Computed properties of Fr2NaAlF6 (Fm-3m)

This crystal was derived from Fr2NaInF6 (Fm-3m; itself a constructed crystal) by replacing In by Al.

Our DFT code relaxed the cell in HSE06, with our DFT code's soft PAW datasets, plane waves to 480 eV, Gaussian smearing of 0.02 eV. A copy was also relaxed with r2SCAN (our DFT code) and r2SCAN+D4+SOC (our DFT code).

Computing times, on virtual CPUs of a shared AMD EPYC server
Method | k-points | One run
HSE06 (our DFT code) | 5×5×5 | 28 s on 4 CPUs
r2SCAN (our DFT code) | 5×5×5 | 19 s on 1 CPU
r2SCAN+D4+SOC (our DFT code) | 5×5×5 | 37 s on 1 CPU
mTASK (VASP) | 5×5×5 | not given
RS-DDH+SOC (our DFT code) | 3×3×3 | 2.3 min on 4 CPUs
HSE06+BSE (VASP) | 4×4×4 | not given
One run is the wall time to compute the 10-atom cell from scratch, at fixed geometry with those k-points, plus any analysis of its bands, orbitals and charges, which differs between methods. One run of RS-DDH+SOC (our DFT code) leaves out the run for its permittivity. The time of a method with +BSE in its name includes its semilocal bands and screening, but not the run whose gap it borrows.

The crystal is cubic (Fm-3m). Its primitive cell in extended XYZ format, in Å:
10
Lattice="0 4.4146 4.4146 4.4146 0 4.4146 4.4146 4.4146 0" pbc="T T T"
F 2.574 4.415 4.415
F 6.255 4.415 4.415
F 4.415 2.574 4.415
F 4.415 6.255 4.415
F 4.415 4.415 2.574
F 4.415 4.415 6.255
Na 0 0 0
Al 4.415 4.415 4.415
Fr 2.207 2.207 2.207
Fr 6.622 6.622 6.622

Na has 6 F at 2.57 Å; Al has 6 F at 1.84 Å.

Property | Method and value
Band gap (eV) | HSE06 gives 8.14, r2SCAN gives 7.17, r2SCAN+D4+SOC gives 6.85
Formation energy (eV/atom) | HSE06 gives −3.206, r2SCAN gives −3.367, r2SCAN+D4+SOC gives −3.394
Volume per atom (Å³) | HSE06 gives 17.21, r2SCAN gives 16.83, r2SCAN+D4+SOC gives 16.65
Harmonic-mean electron mass (m_e) | r2SCAN gives 0.410, r2SCAN+D4+SOC gives 0.408
Highest TO phonon at Γ (cm⁻¹) | HSE06 gives 516, r2SCAN gives 523

In HSE06 the gap is indirect. mTASK in the program VASP disagrees on the band gap, giving 10.82 eV. Excitons were added by the Bethe-Salpeter equation (HSE06+BSE, in VASP), on PBEsol bands moved rigidly to the gap of HSE06. In tests, such excitons' binding energies lay up to 35% above those of published calculations. The ions are held still. In a polar crystal their screening weakens the real binding, at times severalfold if it is well under 1 eV. The equation's k-mesh and limited bands can put its refractive index 5% off, or 10% near the absorption edge. HSE06's gap is often 1 to 3 eV too narrow in a wide-gap crystal, and about 1 eV in a thin film, which puts the excitons too low by as much, and an index up to 15% too high. In HSE06+BSE, the lowest direct exciton's binding energy is 1.13 eV and the mean refractive index at 589 nm is 1.60. The binding energy counts from the smallest direct gap, and that exciton is dark or weak.

At 0 K, HSE06 finds no imaginary vibration at the zone centre, though the machine-learned potential PET-MAD-S 1.6 finds it unstable against strain.